Relaxed structures from a DFT study of a free-standing 0.84 nm diameter [100] nanowire of Ir (Fm-3m); 15 atoms per repeat

They can include metastable forms, forms that only their symmetry keeps from distorting, and reference structures, such as a clean host or a free molecule. Many lattices were held, and may come from another functional.

A wire (15 Ir atoms), relaxed in PBEsol:
15
Lattice="3.8524 0 0 0 19.2 0 0 -9.6 16.6277" pbc="T F F"
Ir 1.926 5.113 4.436
Ir 0 3.739 5.684
Ir 0 6.325 5.691
Ir 1.926 2.453 7.001
Ir 1.926 5.068 6.99
Ir 1.926 7.628 6.99
Ir 0 1.185 8.314
Ir 0 3.688 8.314
Ir 0 6.475 8.314
Ir 1.926 2.453 9.626
Ir 1.926 5.068 9.638
Ir 1.926 7.628 9.638
Ir 0 3.739 10.944
Ir 0 6.325 10.936
Ir 1.926 5.113 12.192

A wire (15 Ir atoms), relaxed in r2SCAN:
15
Lattice="3.8524 0 0 0 19.2 0 0 -9.6 16.6277" pbc="T F F"
Ir 1.926 5.154 4.409
Ir 0 3.707 5.669
Ir 0 6.311 5.663
Ir 1.926 2.444 6.989
Ir 1.926 5.077 6.985
Ir 1.926 7.644 6.984
Ir 0 1.163 8.314
Ir 0 3.674 8.314
Ir 0 6.488 8.314
Ir 1.926 2.444 9.639
Ir 1.926 5.077 9.643
Ir 1.926 7.644 9.644
Ir 0 3.707 10.959
Ir 0 6.311 10.964
Ir 1.926 5.154 12.219

A wire (15 Ir atoms, net moment 4.4 μB), relaxed in r2SCAN:
15
Lattice="3.8524 0 0 0 19.2 0 0 -9.6 16.6277" pbc="T F F"
Ir 1.926 5.108 4.407
Ir 0 3.715 5.678
Ir 0 6.324 5.667
Ir 1.926 2.426 7.005
Ir 1.926 5.074 6.977
Ir 1.926 7.657 6.998
Ir 0 1.142 8.314
Ir 0 3.682 8.314
Ir 0 6.566 8.314
Ir 1.926 2.426 9.623
Ir 1.926 7.657 9.63
Ir 1.926 5.074 9.651
Ir 0 3.714 10.95
Ir 0 6.325 10.961
Ir 1.926 5.108 12.22
